Relaxed structures: amorphous SiO2/HfO2 with an oxide layer of 75% W and 25% Cs

Each slab has the added oxide between SiO2 below and HfO2 above. Learned potentials melted, quenched and relaxed it. DFT then relaxed only its middle, for up to 12 steps.

A slab (Cs2Hf24O115Si24W6), relaxed in r2SCAN:
171
Lattice="10.5 0 0 0 10.5 0 0 0 31" pbc="T T F"
O 7.79 6.24 5.441
O 10.41 6.859 5.431
O 4.939 6.402 5.492
O 6.233 4.165 5.666
O 9.533 4.225 5.771
O 2.525 7.428 5.816
O 0.733 9.463 5.802
O 2.498 0.951 5.981
Si 6.339 5.727 5.996
Si 9.263 5.832 6.023
O 10.414 1.648 6.087
O 7.831 2.153 6.063
O 5.089 1.95 6.225
Si 0.988 7.881 6.151
Si 1.001 0.464 6.429
Si 6.422 2.822 6.533
Si 9.294 2.764 6.497
Si 3.802 6.824 6.608
Si 3.625 1.691 6.892
O 2.949 3.075 7.379
O 3.467 5.588 7.641
O 6.349 5.993 7.603
O 9.305 6.053 7.648
O 4.55 7.909 7.573
O 0.857 7.606 7.754
O 0.977 0.293 8.035
O 1.061 4.887 7.99
O 3.947 0.714 8.126
O 9.174 3.035 8.12
O 6.599 3.22 8.12
O 7.126 8.416 8.078
Si 2.572 4.368 8.253
Si 5.906 7.375 8.308
Si 0.24 6.236 8.383
O 9.079 9.995 8.766
O 6.504 0.295 8.871
Si 7.905 3.385 9.098
Si 7.565 9.588 9.097
Si 0.058 10.414 9.274
Si 4.96 0.531 9.401
O 2.735 4.036 9.827
O 7.995 4.79 9.916
O 0.035 6.5 9.936
O 5.666 7.082 9.864
O 0.794 9.272 10.147
O 10.498 1.22 10.205
O 4.423 9.691 10.159
O 7.955 2.26 10.257
O 4.971 1.659 10.619
O 7.422 8.934 10.599
Si 6.47 7.699 11.118
Si 2.287 4.037 11.396
Si 8.064 5.137 11.519
Si 0.257 6.319 11.521
Si 0.334 1.502 11.749
O 1.58 5.453 11.725
Si 1.161 9.114 11.71
Si 4.208 9.312 11.724
O 1.397 2.715 11.777
O 7.345 6.547 11.793
Si 7.987 2.285 11.875
O 2.719 8.763 11.956
O 9.556 5.406 12.069
Si 5.336 1.409 12.229
O 0.348 7.794 12.223
O 5.364 8.264 12.154
O 6.949 1.132 12.321
O 7.535 3.805 12.299
O 0.835 0.069 12.418
O 3.525 4.032 12.386
O 9.454 1.946 12.468
O 4.462 0.109 12.657
O 5.134 2.481 13.385
O 5.356 5.754 13.377
W 4.646 4.277 13.934
O 3.471 4.659 15.241
Cs 6.638 8.798 15.169
O 5.884 4.03 15.438
Cs 1.308 0.104 16.268
O 5.24 6.513 16.422
O 8.491 6.802 16.599
O 8.549 1.341 16.651
O 5.626 0.42 16.888
W 4.992 4.881 16.852
O 2.574 7.834 16.991
O 4.334 2.821 17.356
O 0.513 6.138 17.613
O 3.355 5.261 17.946
O 6.229 4.719 18.147
W 2.084 6.632 18.128
W 4.963 1.358 18.158
O 9.678 3.384 18.215
W 8.668 7.341 18.215
W 8.73 1.847 18.277
O 10.019 8.581 18.25
O 7.16 8.316 18.427
O 3.403 0.369 18.482
O 6.795 2.173 18.627
O 10.253 0.842 18.671
O 8.856 5.952 19.467
O 2.133 7.764 19.686
O 8.21 0.388 19.826
O 5.309 0.222 19.908
O 4.766 2.756 20.03
O 1.558 5.343 19.959
Hf 10.071 9.785 19.991
O 1.513 2.799 20.141
Hf 6.509 4.025 20.086
O 4.997 8.182 20.149
Hf 10.349 4.067 20.224
O 4.847 5.261 20.249
Hf 3.384 9.547 20.154
O 8.458 3.132 20.304
O 1.486 10.236 20.323
O 8.596 8.392 20.442
Hf 6.749 9.301 20.402
Hf 3.174 4.14 20.54
O 6.974 5.586 21.394
Hf 1.458 1.393 21.615
Hf 1.531 6.822 21.586
Hf 4.966 6.759 21.606
Hf 8.613 6.757 21.614
O 3.371 0.358 21.703
O 10.068 0.428 21.718
Hf 5.065 1.468 21.652
Hf 8.4 1.582 21.654
O 10.231 5.539 21.671
O 6.777 0.293 21.935
O 6.603 2.896 21.995
O 10.298 2.886 22.023
O 3.154 5.581 21.977
O 3.217 8.137 22.015
O 10.46 8.089 22.013
O 3.243 2.845 22.105
O 6.692 8.055 22.075
O 1.504 1.717 23.718
O 5.002 1.716 23.718
O 8.503 1.717 23.719
O 1.501 6.967 23.719
O 5.003 6.967 23.721
O 8.503 6.967 23.721
O 1.506 4.242 23.911
O 5.002 4.242 23.915
O 8.504 4.24 23.918
O 1.504 9.492 23.914
O 5.005 9.491 23.914
O 8.502 9.491 23.919
Hf 3.254 3.128 24.203
Hf 6.752 3.128 24.203
Hf 10.255 3.128 24.202
Hf 3.253 8.379 24.203
Hf 6.753 8.378 24.208
Hf 10.254 8.377 24.206
Hf 1.505 0.464 25.301
Hf 5.004 0.463 25.301
Hf 8.503 0.463 25.303
Hf 1.505 5.712 25.301
Hf 5.003 5.713 25.304
Hf 8.504 5.713 25.304
O 3.253 1.756 25.674
O 6.749 1.755 25.674
O 10.254 1.754 25.672
O 3.254 4.565 25.73
O 6.752 4.566 25.728
O 10.256 4.563 25.727
O 3.249 7.006 25.673
O 6.753 7.005 25.679
O 10.254 7.003 25.676
O 3.255 9.816 25.728
O 6.752 9.816 25.732
O 10.254 9.815 25.728

A slab (Cs2Hf24O115Si24W6), relaxed in r2SCAN:
171
Lattice="10.5 0 0 0 10.5 0 0 0 31" pbc="T T F"
O 7.074 5.351 5.422
O 8.519 3.264 5.493
O 4.987 6.878 5.582
O 9.658 9.838 5.614
O 0.181 1.954 5.762
O 0.359 4.674 5.774
O 10.15 7.222 5.785
O 5.812 2.971 5.861
O 3.707 4.437 5.897
O 2.232 6.563 5.852
O 7.643 7.976 5.863
Si 7.146 3.866 6.091
Si 6.57 6.749 6.073
Si 9.993 3.36 6.185
Si 3.713 6.039 6.245
Si 9.18 8.419 6.29
Si 0.029 0.477 6.413
Si 0.732 6.16 6.354
O 3.584 1.677 6.505
Si 4.358 3.107 6.594
O 1.559 10.446 6.622
Si 2.772 0.63 7.464
O 7.267 3.893 7.715
O 6.54 6.491 7.661
O 9.819 3.483 7.796
O 3.912 6.239 7.849
O 9.779 0.637 7.858
O 9.44 8.628 7.909
O 0.684 6.24 7.984
O 3.672 9.899 8.065
O 4.418 3.445 8.165
O 2.139 1.494 8.692
Si 8.556 4.02 8.67
Si 5.299 6.483 8.673
Si 9.726 9.904 8.934
O 8.817 5.601 8.993
O 5.292 7.991 9.227
Si 10.292 6.211 9.329
Si 4.165 9.132 9.414
Si 4.461 3.951 9.675
O 5.433 5.273 9.751
O 0.612 10.201 9.831
O 8.463 9.994 9.942
O 8.344 3.109 9.989
Si 1.387 1.149 10.087
O 10.286 7.612 10.184
O 2.986 8.357 10.234
O 3.038 4.415 10.34
O 0.363 5.123 10.39
O 4.859 10.232 10.368
O 0.226 2.17 10.53
O 4.897 2.651 10.55
O 2.545 1.336 11.243
Si 9.282 2.522 11.17
Si 8.305 10.134 11.562
Si 3.939 2.094 11.754
Si 3.008 7.909 11.817
Si 10.41 7.875 11.816
O 8.679 1.201 11.902
Si 2.898 4.767 11.945
Si 0.007 5.002 11.978
Si 5.188 10.046 11.953
O 3.375 6.329 12.065
O 6.798 9.807 12.081
O 9.52 3.735 12.244
O 9.402 9.094 12.204
O 1.453 8.184 12.272
O 9.956 6.445 12.475
O 4.202 8.835 12.485
O 4.743 0.973 12.609
O 3.643 3.461 12.628
O 1.437 4.662 12.632
Cs 0.912 1.71 14.677
O 8.128 7.194 15.028
O 3.154 6.978 15.183
O 6.332 0.895 15.66
O 2.366 3.852 15.679
O 0.459 7.158 15.956
O 2.104 9.393 16.07
O 9.121 1.313 16.411
Cs 5.883 5.315 16.417
W 9.04 7.102 16.474
W 2.186 7.573 16.461
O 9.098 5.405 16.803
O 9.473 9.147 16.777
W 6.183 1.034 17.37
W 2.312 4.102 17.389
O 4.349 0.625 17.502
O 2.284 5.92 17.568
W 9.425 0.193 17.663
O 6.935 2.649 17.738
O 0.822 3.192 17.831
O 7.748 7.516 17.798
O 3.487 8.222 17.833
O 0.735 0.443 17.886
O 3.874 3.361 17.931
Hf 2.638 10.179 17.87
O 7.42 10.362 18.056
O 0.917 8.321 18.364
O 9.234 1.355 19.369
O 9.634 6.647 19.531
O 5.654 6.737 19.544
O 5.703 1.471 19.623
O 2.359 1.644 19.661
O 2.222 4.196 19.728
Hf 7.322 8.001 19.683
O 9.304 9.21 19.661
O 9.232 3.883 19.752
O 5.81 4.019 19.784
O 5.703 9.222 19.777
O 2.711 9.615 19.765
Hf 0.527 2.749 19.884
Hf 7.47 2.771 19.902
Hf 4.064 2.806 20.001
W 0.388 7.867 20.003
Hf 4.041 7.963 20.003
O 2.137 7.077 20.057
O 7.592 6.538 21.135
Hf 5.781 0.109 21.229
Hf 9.214 0.096 21.178
Hf 9.262 5.3 21.203
Hf 5.803 5.426 21.187
Hf 2.36 0.297 21.287
O 0.459 1.222 21.313
O 7.565 1.306 21.34
Hf 2.241 5.444 21.305
O 4.08 1.322 21.523
O 4.052 6.494 21.472
O 0.541 9.137 21.503
O 0.527 3.94 21.635
O 0.418 6.507 21.589
O 7.529 9.266 21.607
O 3.989 3.996 21.665
O 7.527 4.009 21.669
O 4.065 9.226 21.738
O 2.272 5.106 23.335
O 5.777 5.103 23.33
O 9.278 5.104 23.33
O 2.273 10.356 23.333
O 5.778 10.352 23.333
O 9.276 10.355 23.336
O 2.276 2.577 23.529
O 5.776 2.575 23.523
O 9.277 2.576 23.532
O 2.275 7.828 23.532
O 5.777 7.824 23.526
O 9.275 7.827 23.527
Hf 0.527 3.692 23.818
Hf 4.026 3.691 23.814
Hf 7.527 3.69 23.813
Hf 0.524 8.942 23.819
Hf 4.027 8.94 23.815
Hf 7.526 8.942 23.817
Hf 2.276 1.104 24.919
Hf 5.776 1.105 24.916
Hf 9.275 1.104 24.922
Hf 2.275 6.355 24.92
Hf 5.777 6.353 24.916
Hf 9.275 6.354 24.916
O 4.027 2.25 25.341
O 0.526 2.252 25.346
O 7.522 2.252 25.343
O 0.524 5.059 25.293
O 4.028 5.057 25.288
O 7.527 5.059 25.286
O 0.523 7.502 25.344
O 4.027 7.499 25.342
O 7.525 7.501 25.343
O 0.526 10.31 25.293
O 4.025 10.308 25.288
O 7.526 10.309 25.292

A slab (Cs2Hf24O115Si24W6), relaxed in r2SCAN:
171
Lattice="10.5 0 0 0 10.5 0 0 0 31" pbc="T T F"
O 1.726 0.815 5.431
O 8.563 4.352 5.484
O 4.494 1.259 5.63
O 8.873 7.211 5.564
O 9.904 9.843 5.552
O 7.326 1.817 5.755
O 9.898 2.016 5.789
O 2.766 3.223 5.812
O 5.592 3.574 6.036
Si 0.227 0.651 6.093
Si 2.967 1.622 6.123
Si 8.208 5.837 6.14
O 6.58 5.995 6.093
Si 8.563 2.838 6.17
Si 5.797 2.002 6.298
O 1.761 5.754 6.317
Si 9.53 8.482 6.38
Si 2.728 4.519 6.766
Si 5.654 4.928 6.901
O 0.451 7.987 6.933
O 4.114 5.325 7.027
Si 1.43 6.865 7.468
O 8.553 8.902 7.593
O 0.432 0.506 7.709
O 2.876 1.287 7.717
O 8.64 5.703 7.711
O 8.455 3.114 7.784
O 5.712 1.647 7.868
O 2.737 7.598 8.098
O 2.188 3.916 8.181
O 6.353 4.644 8.348
Si 7.969 4.474 8.558
Si 1.719 0.686 8.692
O 0.811 6.047 8.72
O 6.681 10.021 9.011
Si 8.082 9.222 9.09
Si 5.957 0.937 9.278
O 2.186 9.788 9.339
Si 1.652 4.83 9.382
Si 2.803 8.333 9.536
O 7.901 7.833 9.921
O 1.355 1.589 9.99
O 9.109 10.144 9.966
O 4.6 0.652 10.13
O 8.361 4.507 10.096
O 4.342 8.256 10.058
O 6.865 1.919 10.19
O 2.957 5.323 10.247
O 0.637 4.156 10.399
O 1.947 7.627 10.767
Si 2.614 6.316 11.494
Si 7.757 7.734 11.542
Si 1.352 1.397 11.624
Si 4.715 8.213 11.648
Si 9.244 10.293 11.592
Si 4.327 0.598 11.747
Si 8.225 4.678 11.696
Si 6.992 1.94 11.817
O 6.273 8.202 11.936
O 0.273 0.212 11.957
Si 0.628 4.226 12.019
O 7.794 6.198 12.018
O 2.877 1.175 12.066
O 8.233 0.942 12.164
O 7.239 3.499 12.235
O 8.825 8.808 12.178
O 3.931 6.894 12.266
O 4.195 9.58 12.313
O 5.573 1.401 12.405
O 0.987 2.733 12.471
O 9.626 4.52 12.453
O 1.635 5.455 12.469
Cs 5.033 4.846 14.617
Cs 1.641 8.341 14.835
O 1.645 0.76 14.906
O 6.577 2.273 14.914
O 10.492 5.726 15.043
O 3.056 3.104 15.543
O 6.814 7.04 15.484
O 0.166 3.135 15.851
W 1.708 2.118 16.001
O 8.489 0.778 16.412
W 7.411 2.229 16.418
O 8.343 3.789 16.529
W 10.048 4.875 16.467
O 3.525 6.532 16.586
O 0.174 9.66 16.985
O 8.867 6.189 17.141
W 7.192 7.039 17.161
O 8.057 8.748 17.359
O 0.82 5.154 17.643
O 1.829 1.608 17.704
O 6.231 1.941 17.694
O 6.289 5.553 17.73
O 5.558 8.208 17.726
W 9.269 10.123 17.846
O 2.789 8.865 17.912
W 3.821 7.459 18.012
O 9.777 1.112 18.82
O 2.469 6.794 19.32
O 9.72 9.223 19.422
O 7.485 10.456 19.412
O 2.344 3.529 19.544
O 7.467 7.064 19.487
O 7.545 3.422 19.586
O 10.304 3.533 19.62
O 4.897 6.871 19.593
Hf 1.148 1.868 19.699
O 5.071 3.468 19.661
O 10.419 6.818 19.689
O 4.928 10.425 19.706
Hf 6.387 5.101 19.844
Hf 6.291 1.717 19.889
Hf 1.07 5.111 19.903
Hf 1.16 8.518 19.87
Hf 6.319 8.796 19.945
O 1.778 10.417 19.872
Hf 3.7 3.449 21.113
Hf 8.949 3.422 21.1
Hf 8.96 7.007 21.079
Hf 3.538 10.46 21.148
Hf 8.989 10.465 21.065
Hf 3.706 6.833 21.237
O 7.793 1.625 21.315
O 2.569 1.752 21.277
O 7.868 5.252 21.253
O 2.61 8.546 21.283
O 2.533 5.213 21.395
O 7.815 8.77 21.363
O 10.355 1.605 21.465
O 5.073 1.697 21.571
O 10.355 5.133 21.597
O 5.141 5.217 21.559
O 5.13 8.598 21.576
O 10.442 8.667 21.599
O 3.967 3.416 23.236
O 9.217 3.416 23.229
O 3.965 6.919 23.236
O 9.215 6.918 23.231
O 3.963 10.417 23.236
O 9.214 10.416 23.231
O 1.246 3.417 23.429
O 6.494 3.418 23.433
O 1.244 6.917 23.43
O 6.492 6.92 23.434
O 1.242 10.417 23.43
O 6.492 10.418 23.433
Hf 0.132 1.667 23.714
Hf 5.381 1.668 23.721
Hf 0.133 5.165 23.714
Hf 5.382 5.168 23.72
Hf 0.131 8.667 23.714
Hf 5.379 8.668 23.723
Hf 2.717 3.416 24.82
Hf 7.97 3.417 24.817
Hf 2.715 6.916 24.82
Hf 7.968 6.918 24.817
Hf 2.715 10.416 24.821
Hf 7.968 10.417 24.817
O 1.57 1.668 25.243
O 4.012 1.667 25.193
O 6.823 1.668 25.246
O 9.263 1.668 25.185
O 1.571 5.167 25.244
O 4.012 5.166 25.19
O 6.824 5.17 25.245
O 9.264 5.165 25.185
O 1.57 8.667 25.242
O 4.011 8.667 25.195
O 6.823 8.669 25.246
O 9.263 8.668 25.188

A slab (Cs2Hf24O115Si24W6), relaxed in r2SCAN:
171
Lattice="10.5 0 0 0 10.5 0 0 0 31" pbc="T T F"
O 9.453 1.031 5.46
O 2.692 1.472 5.473
O 0.976 9.902 5.452
O 3.424 9.337 5.645
O 3.265 4.152 5.695
O 4.354 6.725 5.718
O 9.105 8.671 5.659
O 8.498 3.562 5.842
Si 9.963 10.041 5.971
O 0.69 3.065 6.09
O 5.934 4.643 6.13
Si 2.359 10.477 6.067
Si 2.338 2.895 6.223
O 8.193 6.123 6.186
Si 9.647 2.476 6.255
Si 4.397 5.188 6.333
Si 4.208 8.184 6.465
Si 7.524 4.675 6.57
O 5.645 8.907 6.744
Si 8.807 7.499 6.792
O 9.979 10.101 7.594
O 2.252 0.192 7.699
O 10.143 7.243 7.655
O 9.347 2.107 7.818
O 2.799 2.696 7.779
O 3.351 7.867 7.818
O 7.481 0.161 7.946
O 3.961 5.355 7.901
O 7.769 8.031 7.899
Si 6.704 9.219 7.929
O 7.533 4.379 8.156
Si 9.003 0.622 8.375
Si 2.952 1.328 8.644
Si 3.072 6.487 8.654
O 1.5 6.109 8.787
O 4.458 0.77 8.908
Si 10.479 6.669 9.093
O 5.952 9.116 9.343
O 9.198 5.778 9.582
Si 7.982 4.675 9.686
O 9.174 0.51 9.979
Si 5.03 10.235 10.029
O 2.371 1.698 10.109
O 3.688 6.792 10.128
O 0.005 7.885 10.134
O 3.885 3.88 10.426
O 8.793 3.521 10.496
O 1.045 3.906 10.483
O 6.536 4.926 10.45
O 3.803 9.441 10.689
Si 2.463 3.175 10.819
O 5.877 0.432 11.201
Si 3.501 7.968 11.226
Si 5.268 4.271 11.284
Si 10.187 3.547 11.355
Si 9.719 0.553 11.51
Si 0.451 8.249 11.634
O 10.366 1.996 11.822
O 2.013 8.015 11.757
O 0.233 9.836 11.791
O 5.847 2.882 11.883
O 2.425 3.009 12.442
Si 5.607 1.407 12.451
O 4.759 5.108 12.548
O 8.58 0.3 12.632
O 10.122 4.611 12.559
O 4.33 7.584 12.578
O 10.316 7.238 12.719
O 4.089 1.15 13.01
O 1.983 5.651 13.112
Si 0.306 5.817 13.462
O 6.509 1.155 13.738
W 3.629 6.249 13.709
W 3.023 2.304 14.05
Si 8.027 0.664 14.079
O 1.641 1.497 14.633
O 2.994 7.412 14.814
O 8.78 1.881 14.948
O 3.328 3.938 14.851
O 10.489 5.836 14.979
O 4.928 5.759 15.107
O 8.035 10.145 15.319
O 4.162 1.631 15.57
Cs 7.914 6.971 15.672
Cs 1.16 9.081 16.507
W 4.273 4.802 16.566
W 8.21 1.154 16.684
O 5.646 3.634 16.713
O 2.33 5.31 16.7
O 6.373 0.978 16.943
W 4.676 1.651 17.319
O 8.435 2.661 17.6
O 0.259 3.59 17.583
O 9.137 0.006 17.67
O 3.797 0.122 17.717
O 3.493 3.203 17.72
O 4.518 6.105 17.734
O 10.22 6.519 17.709
W 0.892 5.168 17.853
O 5.109 1.779 19.212
O 2.294 5.093 19.28
O 2.557 8.504 19.439
O 7.861 5.077 19.454
O 7.831 8.497 19.47
O 7.787 1.441 19.577
O 10.289 1.52 19.584
O 10.337 5.019 19.631
O 5.045 8.521 19.57
O 10.312 8.559 19.595
O 2.628 1.514 19.712
Hf 8.959 3.194 19.696
O 4.894 4.995 19.824
Hf 3.86 6.848 19.828
Hf 9.016 6.822 19.831
Hf 3.656 10.201 19.843
Hf 3.687 3.303 19.895
Hf 9.008 10.26 19.857
Hf 6.388 1.524 21.023
Hf 6.48 5.032 21.049
Hf 6.444 8.528 21.038
Hf 1.114 1.534 21.077
Hf 1.169 8.506 21.053
O 7.532 3.275 21.201
Hf 1.134 5.058 21.16
O 2.334 6.737 21.243
O 2.261 3.386 21.322
O 7.562 6.785 21.302
O 2.249 10.21 21.315
O 7.527 10.251 21.33
O 4.984 10.401 21.399
O 4.984 3.117 21.509
O 10.206 3.289 21.471
O 5.028 6.85 21.514
O 10.248 6.779 21.51
O 10.248 10.294 21.522
O 0.892 1.54 23.186
O 6.142 1.539 23.188
O 0.891 5.033 23.184
O 6.141 5.036 23.189
O 0.89 8.539 23.182
O 6.139 8.537 23.187
O 3.613 1.534 23.376
O 8.864 1.542 23.383
O 3.613 5.031 23.381
O 8.862 5.037 23.38
O 3.612 8.533 23.378
O 8.862 8.539 23.382
Hf 4.731 3.284 23.669
Hf 9.981 3.29 23.67
Hf 4.727 6.783 23.67
Hf 9.976 6.787 23.666
Hf 4.729 10.285 23.669
Hf 9.978 10.29 23.668
Hf 2.146 1.533 24.77
Hf 7.394 1.539 24.773
Hf 2.142 5.031 24.77
Hf 7.394 5.036 24.773
Hf 2.14 8.533 24.767
Hf 7.391 8.536 24.772
O 0.85 3.288 25.146
O 6.099 3.287 25.146
O 0.846 6.788 25.137
O 6.096 6.79 25.144
O 0.848 10.285 25.141
O 6.097 10.287 25.144
O 3.292 3.28 25.195
O 8.542 3.29 25.199
O 3.287 6.781 25.194
O 8.538 6.786 25.195
O 3.289 10.284 25.191
O 8.539 10.289 25.194

A slab (Cs2Hf24O115Si24W6), relaxed in r2SCAN:
171
Lattice="10.5 0 0 0 10.5 0 0 0 31" pbc="T T F"
O 9.097 1.572 5.359
O 8.231 4.339 5.448
O 7.171 6.848 5.45
O 8.261 9.441 5.505
O 0.413 10.182 5.749
Si 9.341 0.075 6.011
O 5.529 4.785 6.12
Si 7.1 5.345 6.13
Si 7.196 8.347 6.137
O 3.192 10.084 6.101
Si 8.939 3.014 6.151
O 5.653 8.899 6.155
O 5.599 0.946 6.334
O 2.897 3.779 6.573
O 10.487 3.394 6.662
Si 4.717 10.113 6.72
Si 1.708 10.411 6.732
O 1.726 1.472 7.171
O 7.702 2.66 7.175
Si 1.526 3.075 7.236
Si 4.393 4.19 7.178
Si 6.295 1.896 7.472
O 9.164 0.213 7.628
O 7.541 5.536 7.689
O 7.702 8.119 7.667
O 5.116 2.912 7.874
O 1.435 9.415 7.989
O 4.487 10.1 8.329
O 4.138 5.215 8.411
Si 7.386 6.855 8.633
O 6.744 0.899 8.664
O 1.603 3.578 8.769
Si 8.28 0.438 8.949
O 5.848 6.997 9.132
Si 1.25 8.829 9.494
Si 4.967 5.777 9.702
Si 4.694 0.158 9.844
O 0.425 7.418 9.775
O 8.86 1.589 9.914
O 2.734 8.304 9.935
O 8.137 9.598 9.852
O 8.258 6.633 9.954
O 5.998 4.614 10.206
O 5.083 1.692 10.324
Si 1.67 3.502 10.379
O 0.506 9.998 10.376
O 3.21 0.137 10.531
O 5.611 9.559 10.62
O 0.991 2.116 10.809
O 0.888 4.859 10.834
O 3.165 3.395 11.037
O 4.163 6.423 10.975
Si 0.565 6.434 11.106
Si 7.14 9.561 11.146
Si 3.149 7.647 11.353
Si 0.584 0.71 11.481
Si 8.416 1.632 11.495
Si 4.376 2.438 11.606
Si 6.645 4.196 11.649
Si 8.169 6.769 11.573
O 7.889 3.141 11.719
O 7.312 0.5 11.884
O 9.715 6.569 12.007
O 1.809 6.996 11.996
O 7.516 8.212 11.959
O 7.244 5.596 12.242
Si 3.157 10.43 12.158
O 9.73 1.113 12.281
O 5.411 3.434 12.372
O 3.601 8.854 12.398
O 1.625 0.164 12.598
O 3.999 1.233 12.668
O 5.456 3.83 15.38
O 6.673 9.587 15.375
O 9.55 9.729 15.495
Cs 4.402 7.344 15.674
O 1.912 10.342 15.854
O 4.176 1.404 15.954
Cs 8.267 3.939 16.067
O 0.936 7.702 16.265
O 8.061 7.514 16.544
W 0.555 9.349 16.547
W 4.482 3.052 16.579
W 7.89 9.871 16.561
O 3.2 4.523 16.728
O 7.81 1.068 16.832
O 0.476 3.517 16.95
Hf 3.12 0.339 17.541
O 2.802 2.358 17.833
O 4.485 9.487 17.796
W 1.801 4 17.91
O 9.682 9.582 17.918
O 5.525 2.788 17.995
O 6.085 6.213 18.066
W 7.616 7.154 18.209
O 7.097 9.134 18.173
O 1.549 9.736 18.231
O 8.79 5.772 18.47
O 1.272 5.603 18.553
O 3.8 0.719 19.572
Hf 5.155 9.416 19.647
O 1.399 3.372 19.735
O 3.918 4.289 19.741
O 9.04 7.825 19.657
O 9.12 1.218 19.795
O 3.986 7.555 19.771
Hf 10.489 9.511 19.821
Hf 10.301 6.137 19.95
O 6.309 0.701 19.967
O 6.498 4.196 20.027
O 6.53 7.648 20.005
O 1.03 7.792 20.033
Hf 5.23 2.49 20.104
O 9.535 4.012 20.116
O 0.994 0.839 20.172
Hf 5.181 5.92 20.203
W 10.321 2.377 20.56
Hf 2.636 7.716 21.331
Hf 2.67 0.606 21.388
Hf 7.726 0.678 21.412
Hf 2.627 4.207 21.376
O 3.848 9.446 21.367
O 9.089 9.601 21.385
O 3.76 2.416 21.55
Hf 7.856 4.291 21.469
O 8.965 6.056 21.526
Hf 7.904 7.869 21.477
O 1.194 5.751 21.617
O 3.752 5.923 21.699
O 6.54 2.459 21.836
O 1.17 2.521 21.948
O 6.475 5.925 21.895
O 1.363 9.466 21.86
O 6.588 9.47 21.901
O 9.117 2.397 21.97
O 2.409 0.695 23.531
O 7.661 0.702 23.538
O 2.412 4.199 23.532
O 7.662 4.193 23.537
O 2.411 7.697 23.536
O 7.661 7.697 23.537
O 5.133 0.698 23.727
O 10.382 0.696 23.726
O 5.134 4.196 23.73
O 10.384 4.198 23.729
O 5.135 7.696 23.731
O 10.382 7.697 23.73
Hf 0.998 2.447 24.013
Hf 6.251 2.447 24.023
Hf 0.999 5.948 24.018
Hf 6.248 5.946 24.02
Hf 0.999 9.447 24.017
Hf 6.248 9.448 24.018
Hf 3.662 0.695 25.116
Hf 8.914 0.697 25.121
Hf 3.662 4.195 25.119
Hf 8.914 4.196 25.122
Hf 3.663 7.695 25.12
Hf 8.913 7.696 25.12
O 2.368 2.448 25.486
O 4.809 2.444 25.545
O 7.619 2.45 25.5
O 10.062 2.446 25.541
O 2.368 5.947 25.493
O 4.809 5.945 25.544
O 7.619 5.948 25.493
O 10.06 5.947 25.544
O 4.809 9.446 25.542
O 10.06 9.447 25.544
O 2.368 9.451 25.491
O 7.618 9.45 25.491
